Relaxed crystal structures

TiTe (P63/mmc), no spin, relaxed in r2SCAN+rVV10:
{"group": "P6_3/mmc", "cell": {"a": 3.678, "c": 7.184}, "sites": [["Ti", "2a", 0, 0, 0], ["Te", "2c", "1/3", "2/3", 0.25]]}

PbBiTe (P3m1), relaxed in r2SCAN+rVV10:
{"group": "P3m1", "cell": {"a": 4.472, "c": 5.715}, "sites": [["Pb", "1a", 0, 0, 0], ["Te", "1b", "1/3", "2/3", 0.3287], ["Bi", "1c", "2/3", "1/3", 0.6676]]}

TlTe2 (P-3m1), relaxed in r2SCAN+rVV10:
{"group": "P-3m1", "cell": {"a": 4.445, "c": 5.47}, "sites": [["Tl", "1a", 0, 0, 0], ["Te", "2d", "1/3", "2/3", 0.3168]]}

TlTe2 (P-3m1), relaxed in PBEsol:
{"group": "P-3m1", "cell": {"a": 4.428, "c": 5.404}, "sites": [["Tl", "1a", 0, 0, 0], ["Te", "2d", "1/3", "2/3", 0.3201]]}

CaTe3 (Im-3m), relaxed in r2SCAN+rVV10:
{"group": "Im-3m", "cell": {"a": 6.383}, "sites": [["Ca", "2a", 0, 0, 0], ["Te", "6b", 0, 0.5, 0.5]]}

Te (Pm-3m), relaxed in r2SCAN+rVV10:
{"group": "Pm-3m", "cell": {"a": 3.172}, "sites": [["Te", "1a", 0, 0, 0]]}

CaTe3 (P-3m1), relaxed in r2SCAN+rVV10:
{"group": "P-3m1", "cell": {"a": 4.407, "c": 22.905}, "sites": [["Ca", "1a", 0, 0, 0], ["Te", "2d", "1/3", "2/3", 0.0811], ["Ca", "2d", "2/3", "1/3", 0.1621], ["Te", "2c", 0, 0, 0.2441], ["Te", "2d", "1/3", "2/3", 0.3374], ["Te", "2d", "2/3", "1/3", 0.4125], ["Te", "1b", 0, 0, 0.5]]}

CaTe3 (I4/mmm), relaxed in r2SCAN+rVV10:
{"group": "I4/mmm", "cell": {"a": 4.485, "c": 38.512}, "sites": [["Ca", "2a", 0, 0, 0], ["Te", "4e", 0, 0, 0.0832], ["Te", "4e", 0, 0, 0.1713], ["Te", "4e", 0, 0, 0.2472], ["Te", "4e", 0, 0, 0.3333], ["Ca", "4e", 0, 0, 0.4181], ["Te", "2b", 0, 0, 0.5]]}

SrTe3 (Im-3m), relaxed in r2SCAN:
{"group": "Im-3m", "cell": {"a": 6.582}, "sites": [["Sr", "2a", 0, 0, 0], ["Te", "6b", 0, 0.5, 0.5]]}

CaTe3 (Cmcm), relaxed in r2SCAN+rVV10:
{"group": "Cmcm", "cell": {"a": 4.372, "b": 27.095, "c": 4.229}, "sites": [["Ca", "4c", 0, 0.1751, 0.25], ["Te", "4c", 0, 0.9265, 0.25], ["Te", "4c", 0, 0.5672, 0.25], ["Te", "4c", 0, 0.2959, 0.25]]}

MgTe3 (Im-3m), relaxed in r2SCAN+rVV10:
{"group": "Im-3m", "cell": {"a": 6.171}, "sites": [["Mg", "2a", 0, 0, 0], ["Te", "6b", 0, 0.5, 0.5]]}
